Relaxed crystal structures

Hf3TaGa2 (Fmm2), relaxed in r2SCAN:
{"group": "Fmm2", "cell": {"a": 5.202, "b": 9.236, "c": 9.361}, "sites": [["Hf", "4a", 0, 0, 0], ["Hf", "8c", 0, 0.1554, 0.3471], ["Ta", "4a", 0, 0, 0.6959], ["Ga", "8b", 0.25, 0.25, 0.0999]]}
